Relaxed structures from a DFT study of B on N's site beside a vacancy of N in free-standing monolayer h-BN

They can include metastable forms and reference structures, such as a clean host or a free molecule. Learned potentials proposed many of the starting structures, and made any amorphous part.

A slab (B82N79, charge -1), relaxed in HSE06:
161
Lattice="22.4557 0 0 -11.2278 19.4472 0 0 0 16" pbc="T T F"
N -0.003 10.108 7.129
N 2.488 10.091 7.137
B -1.251 10.824 7.146
B 1.245 10.819 7.122
N -1.254 12.264 7.134
N 1.243 12.259 7.113
B -0.005 12.981 7.121
B 2.493 12.972 7.135
N -0.006 14.421 7.128
N 2.492 14.413 7.143
B 1.245 15.137 7.14
B 9.973 0.008 7.234
B 12.484 0.006 7.23
B 1.225 6.49 7.238
B 3.71 6.473 7.236
N 1.236 7.938 7.172
N 3.727 7.92 7.194
N -1.247 7.963 7.207
B 2.484 8.647 7.163
B 4.977 8.634 7.217
B -2.495 8.667 7.227
B 0.001 8.669 7.164
N -2.499 10.106 7.188
N 4.982 10.077 7.204
B -3.747 10.82 7.224
B 3.737 10.803 7.164
N 3.737 12.244 7.159
N -3.75 12.26 7.212
B -2.503 12.982 7.171
B 4.986 12.957 7.21
N -2.504 14.422 7.177
N 4.984 14.396 7.22
B -3.756 15.142 7.232
B -1.256 15.141 7.157
B 3.742 15.127 7.186
N -3.757 16.58 7.247
N -1.255 16.581 7.176
N 1.246 16.577 7.161
N 3.743 16.567 7.205
B -2.509 17.3 7.218
B -0.004 17.298 7.178
B 2.499 17.294 7.192
N -2.507 18.739 7.237
N 0 18.738 7.208
N 2.505 18.734 7.221
B 7.461 0.008 7.279
B 14.99 0.002 7.27
N 7.466 1.448 7.286
N 9.979 1.447 7.263
N 12.493 1.446 7.267
N 15.006 1.444 7.302
B 6.2 2.162 7.314
B 8.718 2.161 7.282
B 11.236 2.161 7.281
B 13.754 2.159 7.3
N 6.2 3.604 7.307
N 8.722 3.601 7.3
N 11.242 3.6 7.313
N 13.766 3.599 7.337
B 4.928 4.313 7.316
B 7.457 4.313 7.302
B 9.98 4.313 7.316
B 12.503 4.312 7.337
N -0.026 5.789 7.291
N 2.456 5.765 7.255
N 4.961 5.759 7.271
N 7.471 5.755 7.301
N 9.982 5.754 7.335
B -3.706 6.483 7.348
B -1.238 6.533 7.282
B 6.214 6.47 7.276
B 8.725 6.469 7.321
N -3.729 7.93 7.29
N 6.226 7.913 7.259
N 8.729 7.91 7.327
N 16.239 7.912 7.348
B -4.977 8.644 7.305
B 7.477 8.629 7.295
N -4.987 10.089 7.277
N 7.48 10.07 7.297
B -6.236 10.807 7.317
B 6.232 10.792 7.252
B 8.73 10.789 7.347
N -6.241 12.249 7.316
N 6.232 12.232 7.257
B 7.481 12.949 7.325
B -4.999 12.979 7.267
N -5.001 14.418 7.276
B 6.234 15.109 7.296
N 6.229 16.543 7.323
B -5.013 17.301 7.315
B 4.996 17.282 7.273
N -5.015 18.739 7.321
N 5.002 18.724 7.3
B 4.949 0.011 7.396
N 17.516 1.439 7.424
N 4.954 1.45 7.359
B 3.681 2.162 7.437
B 16.274 2.155 7.363
N 3.669 3.612 7.377
N 16.305 3.598 7.387
B 2.382 4.319 7.38
B 15.036 4.309 7.367
B 17.593 4.303 7.417
N 17.518 5.749 7.382
N -2.454 5.78 7.365
N 12.495 5.752 7.36
N 15.008 5.75 7.375
B 11.237 6.468 7.356
B 13.75 6.467 7.371
B 16.259 6.466 7.369
N 11.235 7.909 7.371
N 13.739 7.909 7.377
B 9.981 8.628 7.358
B 12.485 8.629 7.382
B 14.987 8.632 7.361
N 9.98 10.068 7.374
N 12.481 10.07 7.396
N 14.978 10.075 7.357
B 11.23 10.791 7.402
B 13.728 10.796 7.387
N 8.729 12.227 7.369
N 11.228 12.228 7.435
N 13.724 12.236 7.406
B -7.49 12.97 7.375
B 9.978 12.951 7.432
B 12.474 12.959 7.45
N -7.494 14.409 7.401
N 7.478 14.384 7.351
B -6.253 15.141 7.352
N -6.256 16.578 7.376
B 6.26 19.437 7.41
N 18.894 3.599 7.486
B -2.258 4.348 7.46
B -0.177 4.351 7.466
N 9.975 14.384 7.492
N 12.472 14.393 7.506
B 8.728 15.104 7.456
B 13.711 15.135 7.487
N 8.721 16.532 7.528
N -8.749 16.57 7.548
B -7.512 17.305 7.483
B 7.479 17.251 7.453
N -7.519 18.741 7.51
N 7.471 18.68 7.508
N 2.458 1.466 7.628
B 18.787 2.143 7.588
N 1.105 3.638 7.551
B 11.223 15.117 7.565
B 2.443 0.023 7.684
N 11.219 16.54 7.691
B 9.967 17.257 7.716
B 12.457 17.304 7.7
B 8.713 19.357 7.767
N 19.931 1.351 7.863
N -10.007 18.723 7.853
N 9.946 18.659 7.929
B 1.234 2.215 8.018
B 11.186 19.437 8.241
B 21.183 1.734 8.359
B 0.095 1.507 8.887

A slab (B82N79, charge -2, net moment 1 μB), relaxed in HSE06:
161
Lattice="22.4557 0 0 -11.2278 19.4472 0 0 0 16" pbc="T T F"
N -0.002 10.119 7.133
N 2.486 10.092 7.131
B -1.25 10.83 7.141
B 1.244 10.821 7.121
B 3.733 10.801 7.141
N 3.737 12.245 7.132
N -1.252 12.273 7.124
N 1.245 12.265 7.107
B -0.003 12.985 7.115
B 2.493 12.974 7.119
N -0.004 14.426 7.121
N 2.493 14.416 7.127
B -1.254 15.144 7.145
B 1.247 15.14 7.131
B 9.974 0.009 7.219
B 12.485 0.008 7.216
N 9.979 1.447 7.243
N 12.492 1.446 7.245
B 3.688 6.46 7.227
B 6.202 6.463 7.241
N 1.229 7.94 7.188
N 3.719 7.916 7.183
N 6.221 7.91 7.214
N -1.247 7.984 7.217
B 2.473 8.641 7.165
B 4.966 8.627 7.186
B 7.471 8.624 7.228
B -2.491 8.673 7.217
B -0.003 8.673 7.177
N -4.984 10.091 7.227
N -2.498 10.119 7.173
N 4.979 10.075 7.166
N 7.478 10.068 7.221
B -6.231 10.804 7.247
B -3.744 10.823 7.191
B 6.228 10.789 7.192
N -6.239 12.249 7.245
N 6.232 12.232 7.195
N -3.748 12.267 7.177
B -4.997 12.98 7.215
B -2.501 12.986 7.15
B 4.986 12.958 7.167
N -4.999 14.421 7.227
N -2.502 14.427 7.156
N 4.985 14.398 7.181
B -3.754 15.144 7.2
B 3.744 15.13 7.163
N -3.754 16.582 7.22
N -1.253 16.584 7.164
N 1.247 16.58 7.152
N 3.744 16.569 7.188
B -2.507 17.302 7.201
B -0.002 17.3 7.169
B 2.501 17.296 7.181
N -2.505 18.74 7.222
N 0.001 18.739 7.196
N 2.505 18.734 7.21
B 7.462 0.009 7.261
B 14.993 0.004 7.259
N 4.956 1.447 7.348
N 7.466 1.447 7.27
N 15.004 1.442 7.283
B 6.197 2.161 7.301
B 8.717 2.161 7.26
B 11.237 2.161 7.254
B 13.757 2.159 7.274
B 16.278 2.156 7.346
N 6.196 3.601 7.292
N 8.72 3.6 7.269
N 11.242 3.6 7.272
N 13.768 3.598 7.296
B 4.911 4.307 7.306
B 7.45 4.311 7.273
B 9.979 4.312 7.272
B 12.508 4.31 7.287
B 15.049 4.305 7.322
N 15.013 5.748 7.316
N 17.526 5.745 7.342
N -0.042 5.794 7.323
N 2.443 5.757 7.253
N 4.953 5.754 7.253
N 7.467 5.753 7.26
N 9.982 5.752 7.273
N 12.497 5.751 7.293
B -3.677 6.471 7.329
B -1.242 6.543 7.3
B 1.197 6.477 7.256
B 8.721 6.465 7.261
B 11.24 6.465 7.282
B 13.76 6.462 7.3
B 16.279 6.456 7.316
N -3.722 7.934 7.265
N 8.727 7.908 7.251
N 11.236 7.907 7.279
N 13.742 7.907 7.292
N 16.245 7.91 7.288
B -4.965 8.639 7.26
B 9.981 8.625 7.267
B 12.49 8.625 7.287
B 14.997 8.626 7.284
N 9.981 10.066 7.271
N 12.482 10.068 7.29
N 14.981 10.074 7.272
B 8.729 10.787 7.255
B 11.231 10.789 7.295
B 13.732 10.793 7.289
N 8.73 12.226 7.276
N 11.228 12.227 7.327
N 13.725 12.235 7.306
B -7.488 12.969 7.291
B 7.481 12.95 7.251
B 9.979 12.952 7.335
B 12.475 12.959 7.348
N -7.492 14.408 7.322
N 7.48 14.386 7.287
B -6.251 15.141 7.292
B 6.236 15.114 7.252
N 6.232 16.547 7.295
N -6.253 16.577 7.326
B -5.011 17.302 7.282
B 4.999 17.286 7.257
N -5.011 18.738 7.297
N 5.003 18.724 7.293
B 4.949 0.011 7.375
N 17.511 1.435 7.424
B 3.676 2.16 7.438
N 3.66 3.606 7.376
N 16.31 3.594 7.353
B -0.279 4.322 7.449
B 2.342 4.3 7.375
B 17.626 4.291 7.383
N -2.44 5.788 7.369
N 9.977 14.384 7.406
N 12.473 14.392 7.412
B 8.73 15.11 7.391
B 13.713 15.135 7.405
B -7.51 17.305 7.432
B 7.483 17.26 7.431
B 6.263 19.442 7.412
N 1.082 3.616 7.532
N 18.901 3.587 7.46
B -2.156 4.321 7.451
B 11.224 15.12 7.484
N 8.723 16.534 7.487
N -8.745 16.565 7.479
N -7.515 18.737 7.478
N 7.475 18.685 7.513
N 2.463 1.459 7.638
B 18.783 2.158 7.595
N 11.221 16.538 7.631
B 12.46 17.304 7.644
B 2.444 0.022 7.665
B 9.97 17.265 7.681
N -10 18.712 7.819
B 8.719 19.372 7.788
N 19.922 1.359 7.918
N 9.951 18.659 7.924
B 1.224 2.22 8.022
B 11.201 19.431 8.243
B 21.164 1.78 8.419
B 0.096 1.479 8.893

A slab (B82N79, charge +1), relaxed in rev-vdW-DF2:
161
Lattice="22.5838 0 0 -11.2919 19.5581 0 0 0 16" pbc="T T F"
B 1.336 2.201 7.62
N 2.541 1.453 7.677
B 3.803 2.175 7.687
N 1.302 3.649 7.665
N 3.79 3.631 7.675
B 2.572 4.383 7.718
B 5.049 4.359 7.75
N 5.037 1.45 7.768
N 7.534 1.447 7.833
B 6.292 2.175 7.786
N 6.288 3.627 7.774
B 7.541 4.355 7.827
N 2.529 5.808 7.847
N 5.032 5.805 7.815
N 10.035 1.446 7.883
N 12.535 1.447 7.914
N 15.033 1.45 7.929
N 17.524 1.454 7.948
B 8.787 2.174 7.854
B 11.284 2.174 7.898
B 13.779 2.176 7.92
B 16.268 2.18 7.928
N 8.786 3.625 7.852
N 11.286 3.624 7.902
N 13.785 3.625 7.925
N 16.282 3.627 7.928
B 0.117 4.363 7.894
B 10.037 4.353 7.89
B 12.534 4.353 7.927
B 15.029 4.354 7.941
N 7.535 5.803 7.862
N 10.037 5.802 7.917
B 3.791 6.538 7.867
B 6.289 6.532 7.868
B 8.789 6.53 7.913
N 3.773 7.974 7.945
N 6.28 7.977 7.932
N -5.021 18.831 7.895
N -2.512 18.828 7.909
N -0.004 18.828 7.934
B -6.269 19.556 7.859
B -3.762 19.554 7.874
B -1.257 19.554 7.906
B 1.247 19.555 7.933
B 2.506 0.003 7.959
B 15.044 0 7.959
B 17.553 0.005 8.013
B 18.735 2.189 7.963
N 18.772 3.627 7.954
B 20.049 4.26 8.046
B 17.52 4.359 7.957
N -0.006 5.744 8.017
N 12.54 5.801 7.955
N 15.044 5.8 7.977
N 17.552 5.792 8.01
B 1.277 6.513 7.961
B 11.289 6.529 7.957
B 13.79 6.527 7.987
B 16.294 6.524 8.014
N 1.255 7.946 8.02
N 8.786 7.978 7.962
N 11.291 7.976 8
N 13.797 7.973 8.029
B 2.517 8.69 7.999
B 5.031 8.704 7.962
B 7.535 8.704 7.973
B 10.039 8.703 8.006
B 12.543 8.701 8.037
N 2.51 10.132 8.034
N 5.023 10.147 8.012
N 7.531 10.151 8.025
B 3.768 10.867 8.034
B 6.279 10.875 8.036
N -2.51 14.475 8.04
N -0.001 14.476 8.033
N 2.509 14.483 8.042
B -3.764 15.203 8.033
B -1.256 15.202 8.017
B 1.253 15.205 8.023
B 3.763 15.212 8.048
N -6.275 16.661 8.038
N -3.766 16.654 7.986
N -1.257 16.652 7.979
N 1.253 16.654 7.993
N 3.764 16.662 8.027
B -5.018 17.38 7.972
B -2.51 17.378 7.956
B -0.003 17.378 7.967
B 2.505 17.381 7.992
B 5.016 17.388 8.04
N -7.535 18.841 7.952
N 2.504 18.831 7.959
N 5.016 18.839 8
N 20.046 1.567 8.069
N -2.496 5.708 8.078
B -1.27 6.484 8.078
B 18.816 6.481 8.06
N -3.758 7.93 8.087
N -1.255 7.921 8.093
N 16.307 7.965 8.055
B -2.513 8.666 8.099
B -0.001 8.671 8.069
B 15.05 8.696 8.059
B 17.566 8.675 8.081
N -5.015 10.123 8.097
N -2.508 10.112 8.1
N -0.001 10.114 8.077
N 12.546 10.148 8.08
N 15.055 10.141 8.091
N 10.038 10.151 8.055
B -3.763 10.849 8.098
B -1.256 10.847 8.087
B 1.254 10.854 8.059
B 8.786 10.876 8.062
B 11.292 10.874 8.091
B 13.8 10.869 8.102
B 16.312 10.858 8.101
N -6.271 12.307 8.108
N -3.763 12.298 8.088
N -1.255 12.295 8.073
N 1.254 12.301 8.058
N 3.766 12.314 8.053
N 6.275 12.323 8.07
N 8.784 12.325 8.105
N 11.292 12.323 8.135
N 13.801 12.318 8.13
B -7.526 13.036 8.123
B -5.017 13.03 8.091
B -2.51 13.026 8.069
B -0.001 13.027 8.056
B 2.509 13.034 8.052
B 5.021 13.045 8.066
B 7.529 13.048 8.101
B 10.038 13.048 8.142
N -7.527 14.487 8.122
N -5.019 14.48 8.069
N 5.022 14.496 8.072
N 7.528 14.499 8.124
B -6.272 15.209 8.079
B 6.276 15.225 8.097
N -8.781 16.665 8.144
N 6.281 16.682 8.091
B -7.528 17.385 8.055
B 7.534 17.411 8.132
N 7.544 18.882 8.105
B 20.09 0.058 8.173
B -0.087 1.622 8.157
B -1.465 2.544 8.175
B 12.547 13.044 8.151
N 10.037 14.5 8.181
N 12.546 14.495 8.182
B -8.78 15.213 8.153
B 8.781 15.22 8.165
B 11.292 15.219 8.21
N 8.779 16.675 8.184
B -10.031 17.389 8.219
B 10.03 17.388 8.248
N -10.033 18.848 8.234
N 11.291 16.675 8.255
N 10.025 18.847 8.304
B 11.286 19.54 8.38

A slab (B82N79, net moment 1 μB), relaxed in rev-vdW-DF2:
161
Lattice="22.5838 0 0 -11.2919 19.5581 0 0 0 16" pbc="T T F"
N 1.245 7.977 7.249
N 3.752 7.965 7.215
N 6.265 7.96 7.238
B 2.502 8.696 7.213
B 5.01 8.686 7.214
N 2.504 10.145 7.194
N 5.013 10.135 7.203
N -0.002 10.159 7.237
B 1.254 10.878 7.212
B 3.76 10.865 7.196
B 6.27 10.856 7.231
N 1.252 12.325 7.218
N 3.76 12.314 7.207
N 6.27 12.304 7.247
B 2.508 13.045 7.22
B 5.016 13.032 7.238
N 2.507 14.494 7.248
B 7.509 4.342 7.338
N 2.478 5.797 7.307
N 4.996 5.792 7.284
N 7.517 5.79 7.302
N 10.04 5.79 7.342
B 1.238 6.527 7.312
B 3.742 6.515 7.261
B 6.258 6.511 7.271
B 8.779 6.51 7.31
N -1.254 7.999 7.321
N 8.781 7.958 7.292
B -2.51 8.713 7.342
B 0.002 8.714 7.264
B 7.524 8.682 7.258
B 10.039 8.68 7.321
N 7.525 10.13 7.254
N 10.039 10.129 7.324
N -2.512 10.158 7.312
B -3.767 10.878 7.342
B -1.257 10.882 7.27
B 8.782 10.852 7.298
N -3.768 12.326 7.342
N -1.259 12.329 7.271
N 8.781 12.3 7.325
B 7.526 13.024 7.305
B -2.515 13.052 7.314
B -0.003 13.051 7.251
N -2.516 14.501 7.333
N -0.004 14.5 7.273
N 5.015 14.481 7.272
B -1.26 15.224 7.314
B 1.253 15.221 7.273
B 3.763 15.213 7.276
B 6.27 15.196 7.338
N -1.26 16.672 7.338
N 1.254 16.67 7.305
N 3.765 16.663 7.318
B -0.003 17.394 7.332
B 2.511 17.391 7.325
B 7.512 0.008 7.418
B 10.032 0.007 7.372
B 12.551 0.006 7.362
B 15.067 0.003 7.398
N 7.514 1.456 7.398
N 10.036 1.455 7.376
N 12.559 1.455 7.38
N 15.08 1.454 7.417
B 6.252 2.177 7.408
B 8.774 2.176 7.376
B 11.297 2.175 7.378
B 13.82 2.175 7.402
N 3.706 3.633 7.436
N 6.245 3.625 7.362
N 8.775 3.623 7.356
N 11.303 3.623 7.377
N 13.836 3.622 7.414
B 4.976 4.344 7.355
B 10.038 4.342 7.358
B 12.568 4.341 7.393
B 15.104 4.34 7.442
B 2.428 4.354 7.436
N -0.024 5.813 7.395
N 12.563 5.789 7.388
N 15.086 5.787 7.433
B 11.3 6.51 7.359
B 13.821 6.509 7.405
B 16.341 6.508 7.44
B -1.249 6.567 7.394
N -3.751 7.971 7.397
N 11.298 7.958 7.351
N 13.814 7.958 7.396
N 16.328 7.958 7.415
B -5.008 8.693 7.395
B 12.555 8.681 7.374
B 15.069 8.683 7.403
N -5.015 10.143 7.374
N 12.552 10.13 7.379
N 15.063 10.133 7.398
B -6.271 10.866 7.391
B 11.294 10.853 7.366
B 13.805 10.857 7.4
N -6.274 12.315 7.401
N 11.293 12.301 7.399
N 13.803 12.306 7.424
B -5.024 13.048 7.384
B 10.037 13.023 7.394
B 12.546 13.028 7.444
B 15.054 13.038 7.434
N -5.027 14.497 7.408
N 7.524 14.47 7.355
B -3.773 15.224 7.383
N 6.268 16.643 7.4
N -3.775 16.673 7.407
B -2.518 17.396 7.378
B 5.021 17.38 7.381
N -2.519 18.844 7.389
N 0 18.843 7.354
N 2.517 18.84 7.357
N 5.028 18.833 7.43
B 4.992 0.011 7.535
N 4.996 1.459 7.479
B 3.736 2.183 7.541
B 16.34 2.174 7.474
N 16.381 3.622 7.481
B 17.664 4.337 7.516
N -2.473 5.804 7.483
N 17.608 5.784 7.473
B -3.736 6.52 7.453
N -7.533 14.487 7.477
N 10.035 14.468 7.467
N 12.544 14.475 7.513
B -6.283 15.221 7.466
B 8.778 15.187 7.457
B 13.795 15.209 7.539
N -6.288 16.671 7.51
B 7.52 17.349 7.53
B -5.033 17.396 7.466
N -5.038 18.845 7.471
B 6.28 19.549 7.545
N 17.592 1.45 7.558
N 18.973 3.62 7.611
N 1.136 3.659 7.631
B -2.305 4.372 7.586
B -0.159 4.384 7.571
B 11.288 15.194 7.557
N 8.773 16.629 7.564
N -8.792 16.655 7.628
B -7.545 17.395 7.603
N 7.515 18.795 7.637
B 18.837 2.171 7.736
N 11.285 16.634 7.701
B 10.024 17.34 7.742
N -7.556 18.848 7.651
B 2.48 0.017 7.821
N 2.498 1.48 7.771
B 12.538 17.372 7.759
B 8.752 19.467 7.911
N -10.054 18.809 7.955
N 10.009 18.763 7.989
N 19.994 1.375 8.081
B 1.284 2.252 8.051
B 11.263 19.475 8.26
B 21.183 1.84 8.575
B 0.065 1.503 8.806

A slab (B82N79, charge -1), relaxed in rev-vdW-DF2:
161
Lattice="22.5838 0 0 -11.2919 19.5581 0 0 0 16" pbc="T T F"
B 2.499 8.696 7.144
N 2.503 10.148 7.127
N -0.003 10.164 7.139
B 1.253 10.88 7.129
B 3.759 10.864 7.145
N 1.251 12.328 7.132
B 2.507 13.046 7.147
B 10.031 0.007 7.248
B 12.555 0.005 7.24
N 2.471 5.797 7.231
N 4.99 5.791 7.229
N 7.514 5.788 7.24
B 1.232 6.525 7.222
B 3.732 6.509 7.201
B 6.25 6.506 7.22
N -1.254 8.006 7.207
N 1.243 7.982 7.161
N 3.748 7.965 7.159
N 6.262 7.958 7.198
N 8.78 7.956 7.249
B -2.508 8.715 7.229
B 0.001 8.717 7.164
B 5.005 8.683 7.171
B 7.52 8.679 7.226
N 5.011 10.134 7.165
N 7.524 10.128 7.234
N -2.512 10.163 7.201
B -3.767 10.881 7.236
B -1.258 10.885 7.165
B 6.268 10.854 7.207
N -3.77 12.329 7.237
N -1.26 12.333 7.165
N 3.759 12.314 7.154
N 6.268 12.302 7.226
B 5.015 13.032 7.199
B -2.516 13.055 7.205
B -0.004 13.054 7.152
N -2.517 14.503 7.219
N -0.005 14.501 7.167
N 2.506 14.494 7.165
N 5.013 14.478 7.223
B -1.262 15.226 7.2
B 1.252 15.222 7.173
B 3.764 15.213 7.203
N -1.261 16.674 7.217
N 1.253 16.67 7.194
N 3.764 16.661 7.226
B -0.003 17.395 7.212
B 2.513 17.391 7.217
N 0 18.843 7.229
N 2.519 18.84 7.238
B 7.505 0.007 7.295
B 15.075 0.001 7.279
N 7.509 1.455 7.284
N 10.036 1.455 7.256
N 12.563 1.454 7.259
N 15.091 1.452 7.296
B 6.236 2.173 7.304
B 8.769 2.173 7.266
B 11.3 2.172 7.261
B 13.832 2.171 7.283
N 6.237 3.623 7.278
N 8.772 3.621 7.26
N 11.306 3.62 7.27
N 13.844 3.619 7.3
B 4.957 4.337 7.287
B 7.5 4.337 7.258
B 10.037 4.338 7.264
B 12.574 4.336 7.288
B 15.12 4.333 7.33
N -0.025 5.819 7.279
N 10.04 5.787 7.265
N 12.566 5.785 7.295
N 15.093 5.783 7.328
B -3.727 6.518 7.334
B 8.775 6.506 7.25
B 11.302 6.506 7.283
B 13.828 6.504 7.313
B 16.351 6.502 7.333
B -1.245 6.568 7.274
N -3.749 7.974 7.282
N 11.299 7.955 7.292
N 13.817 7.955 7.316
N 16.331 7.957 7.315
B -5.004 8.693 7.29
B 10.038 8.678 7.28
B 12.557 8.679 7.314
B 15.073 8.681 7.318
N -5.015 10.145 7.273
N 10.038 10.126 7.303
N 12.552 10.128 7.336
N 15.063 10.133 7.323
B -6.271 10.868 7.305
B 8.781 10.852 7.286
B 11.294 10.853 7.344
B 13.806 10.858 7.347
N -6.276 12.318 7.319
N 8.78 12.298 7.325
B 7.525 13.024 7.296
B -5.026 13.052 7.288
N -5.028 14.499 7.307
N 7.522 14.468 7.34
B -3.776 15.227 7.271
B 6.27 15.196 7.298
N 6.265 16.638 7.337
N -3.776 16.673 7.287
B -5.039 17.398 7.347
B -2.522 17.397 7.255
B 5.024 17.38 7.291
N -5.042 18.844 7.345
N -2.52 18.844 7.262
N 5.03 18.83 7.315
B 4.979 0.01 7.41
N 17.613 1.446 7.427
N 4.984 1.457 7.36
B 3.704 2.174 7.431
B 16.365 2.167 7.353
N 3.692 3.632 7.361
N 16.396 3.618 7.363
B 2.398 4.343 7.362
B 17.691 4.328 7.396
B -2.273 4.369 7.45
N -2.469 5.81 7.355
N 17.617 5.781 7.357
N 11.292 12.299 7.394
N 13.802 12.306 7.382
B -7.533 13.044 7.372
B 10.036 13.026 7.399
B 12.545 13.034 7.426
N -7.536 14.491 7.412
B -6.287 15.226 7.377
N -6.29 16.671 7.405
B 6.294 19.547 7.423
N 18.999 3.619 7.476
N 1.114 3.658 7.541
B -0.176 4.373 7.453
N 10.033 14.466 7.478
N 12.543 14.476 7.5
B 8.778 15.192 7.452
B 13.79 15.221 7.494
N 8.771 16.628 7.54
B -7.553 17.402 7.504
B 7.521 17.35 7.468
N -7.56 18.846 7.527
N 7.513 18.788 7.53
N 2.474 1.473 7.63
B 18.889 2.155 7.593
B 11.287 15.204 7.563
N -8.798 16.663 7.563
B 2.458 0.022 7.692
N 11.283 16.634 7.702
B 10.024 17.357 7.731
B 12.528 17.402 7.713
B 8.762 19.47 7.792
N 20.038 1.363 7.893
N -10.063 18.83 7.866
N 10.003 18.768 7.949
B 1.244 2.229 8.016
B 11.252 19.547 8.255
B 21.291 1.769 8.384
B 0.095 1.52 8.873

A slab (B82N79, charge -2, net moment 1 μB), relaxed in r2SCAN+rVV10:
161
Lattice="22.4948 0 0 -11.2474 19.4811 0 0 0 16" pbc="T T F"
B 2.489 8.662 7.147
N -0.003 10.125 7.143
N 2.493 10.108 7.12
N 4.991 10.094 7.145
B 1.248 10.837 7.124
B 3.744 10.822 7.126
N 1.246 12.28 7.118
N 3.744 12.265 7.123
B -0.004 13.003 7.14
B 2.497 12.995 7.122
N 2.496 14.437 7.133
B 1.247 15.163 7.148
B 9.991 0.007 7.242
B 12.505 0.005 7.228
N 2.461 5.774 7.244
N 4.97 5.768 7.237
N 7.484 5.765 7.244
B 1.228 6.501 7.235
B 3.717 6.484 7.21
B 6.226 6.481 7.222
B 8.741 6.48 7.248
N 3.733 7.933 7.161
N 6.237 7.927 7.191
N 8.745 7.924 7.238
N -1.249 7.976 7.221
N 1.239 7.951 7.171
B 4.986 8.649 7.163
B 7.491 8.644 7.209
B -2.499 8.682 7.241
B 0.001 8.684 7.174
N -2.502 10.123 7.209
N 7.494 10.088 7.204
B -3.752 10.838 7.239
B -1.253 10.843 7.168
B 6.243 10.811 7.174
B 8.746 10.808 7.248
N -3.755 12.281 7.233
N -1.255 12.285 7.161
N 6.244 12.254 7.181
B -2.506 13.004 7.2
B 4.996 12.98 7.157
B 7.495 12.973 7.243
N -2.507 14.446 7.209
N -0.005 14.445 7.15
N 4.993 14.421 7.174
B 6.245 15.136 7.243
B -1.257 15.166 7.185
B 3.749 15.153 7.162
N -1.256 16.608 7.202
N 1.248 16.605 7.169
N 3.749 16.596 7.187
B -2.512 17.329 7.243
B -0.003 17.327 7.195
B 2.503 17.323 7.188
B 5.004 17.312 7.249
N 0 18.769 7.217
N 2.509 18.766 7.217
B 7.476 0.007 7.291
B 15.015 0.002 7.258
N 7.479 1.45 7.285
N 9.996 1.449 7.256
N 12.514 1.448 7.255
N 15.031 1.446 7.287
B 6.212 2.164 7.308
B 8.734 2.164 7.269
B 11.255 2.164 7.262
B 13.777 2.163 7.281
B 16.3 2.159 7.348
N 6.212 3.609 7.286
N 8.737 3.607 7.266
N 11.261 3.606 7.275
N 13.789 3.605 7.305
B 4.938 4.32 7.296
B 7.471 4.321 7.265
B 9.997 4.321 7.269
B 12.524 4.32 7.293
B 15.06 4.316 7.336
N -0.025 5.798 7.293
N 10 5.764 7.266
N 12.516 5.762 7.299
N 15.033 5.761 7.335
B -3.714 6.494 7.346
B -1.241 6.545 7.288
B 11.257 6.48 7.282
B 13.773 6.479 7.315
B 16.286 6.477 7.341
N -3.735 7.944 7.293
N 11.254 7.923 7.283
N 13.762 7.923 7.313
N 16.267 7.926 7.321
B 9.999 8.643 7.263
B 12.507 8.644 7.302
B 15.012 8.647 7.316
B -4.986 8.659 7.297
N -4.995 10.106 7.276
N 9.998 10.086 7.272
N 12.502 10.088 7.314
N 15.004 10.093 7.314
B -6.247 10.825 7.298
B 11.249 10.81 7.311
B 13.751 10.815 7.327
N 8.746 12.249 7.274
N -6.251 12.269 7.306
N 11.247 12.25 7.35
B -7.503 12.992 7.349
B -5.006 13 7.277
B 9.996 12.974 7.347
N -5.008 14.442 7.293
N 7.493 14.411 7.281
B -3.761 15.167 7.259
N -3.762 16.608 7.275
N 6.241 16.573 7.284
B -5.019 17.329 7.334
N -5.022 18.77 7.337
N -2.511 18.77 7.255
N 5.01 18.756 7.283
B 4.959 0.009 7.404
N 17.544 1.44 7.412
N 4.964 1.452 7.361
B 3.688 2.165 7.436
N 3.677 3.617 7.37
N 16.331 3.604 7.368
B 2.388 4.326 7.374
B 17.62 4.311 7.403
N -2.459 5.789 7.367
N 17.547 5.759 7.368
N 13.747 12.258 7.353
B 12.496 12.981 7.386
N -7.506 14.433 7.386
N 9.993 14.409 7.421
B 8.744 15.132 7.393
B -6.262 15.165 7.357
N -6.265 16.606 7.387
B 7.492 17.282 7.418
B 6.269 19.47 7.394
N 1.109 3.642 7.55
N 18.923 3.604 7.481
B -2.265 4.354 7.458
B -0.174 4.357 7.464
N 12.493 14.418 7.456
B 11.242 15.143 7.512
B 13.735 15.16 7.46
N -8.764 16.597 7.532
N 8.737 16.562 7.483
B -7.524 17.333 7.483
N 7.484 18.713 7.489
N -7.531 18.771 7.513
N 2.463 1.466 7.627
B 18.816 2.146 7.583
B 2.448 0.021 7.681
N 11.238 16.567 7.656
B 9.985 17.287 7.684
B 12.478 17.332 7.68
N -10.024 18.753 7.842
B 8.727 19.39 7.758
N 19.962 1.354 7.869
N 9.962 18.69 7.914
B 1.235 2.215 8.02
B 11.206 19.466 8.234
B 21.211 1.746 8.368
B 0.091 1.503 8.882
